Relaxed point defects in Sc2MgO (R-3m)

Each is one defect in a periodic cell, named by the atoms that it adds and removes. Nearby atoms may have rearranged, and its site needn't be the most stable one. Unless it was free, the lattice is the bulk crystal's, which may come from another functional.

One interstitial Br atom (BrMg16O16Sc32), relaxed in r2SCAN with the lattice free:
65
Lattice="-6.499 -3.7522 -7.6656 0 -7.5044 7.6656 -6.499 3.7522 7.6656" pbc="T T T"
Sc -6.439 -5.646 -5.024
Sc -8.106 -2.758 -5.024
Sc -4.821 -2.786 -4.99
O -8.106 -4.683 -3.804
Sc -6.487 -3.749 -2.632
Mg -8.106 -8.429 -0.022
Mg -4.805 -8.341 0.021
Mg -3.288 -5.713 0.021
Mg -9.714 -5.612 -0.014
Mg -6.498 -5.612 -0.014
Mg -11.35 -2.81 -0.022
Mg -8.106 -2.827 -0.014
Mg -4.862 -2.81 -0.022
Mg -9.624 0.004 0.021
Mg -6.589 0.004 0.021
Br -1.607 -0.931 0.801
Sc -9.729 -7.503 2.619
Sc -6.484 -7.503 2.619
Sc -11.36 -4.678 2.619
Sc -8.106 -4.683 2.63
Sc -4.853 -4.678 2.619
Sc -9.737 -1.869 2.619
Sc -6.475 -1.869 2.619
Sc -3.275 -1.894 2.641
Sc -3.232 -7.498 2.677
Sc -1.607 -4.725 2.676
Sc -8.106 0.945 2.677
Sc -4.893 0.966 2.676
O -9.725 -9.37 3.846
O -6.488 -9.37 3.846
O -11.342 -6.551 3.843
O -4.871 -6.551 3.843
O -8.106 -6.543 3.837
O -9.717 -3.753 3.837
O -6.496 -3.753 3.837
O -12.974 -3.742 3.846
O -3.239 -3.742 3.846
O -11.356 -0.939 3.846
O -8.106 -0.947 3.843
O -4.857 -0.939 3.846
Sc -8.106 -8.428 5.03
Sc -4.879 -8.436 5.033
Sc -3.242 -5.602 5.033
Sc -11.35 -2.811 5.03
Sc -4.863 -2.811 5.03
Sc -1.607 -2.8 5.034
Sc -9.743 -0.012 5.033
Sc -6.47 -0.012 5.033
Sc -3.226 0.004 5.034
Sc -9.736 -5.624 5.056
Sc -6.477 -5.624 5.056
Sc -8.106 -2.802 5.056
Mg -12.51 -7.226 7.556
Mg -3.703 -7.226 7.556
Mg -8.106 0.402 7.556
Mg -8.106 -4.683 7.711
Mg -4.909 -4.589 7.687
Mg -6.426 -1.961 7.687
Sc -6.482 -3.745 10.342
O -9.696 -5.601 11.538
O -6.517 -5.601 11.538
O -8.106 -2.848 11.538
Sc -4.835 -4.684 12.699
Sc -6.471 -1.85 12.699
Sc -8.106 -4.683 12.85
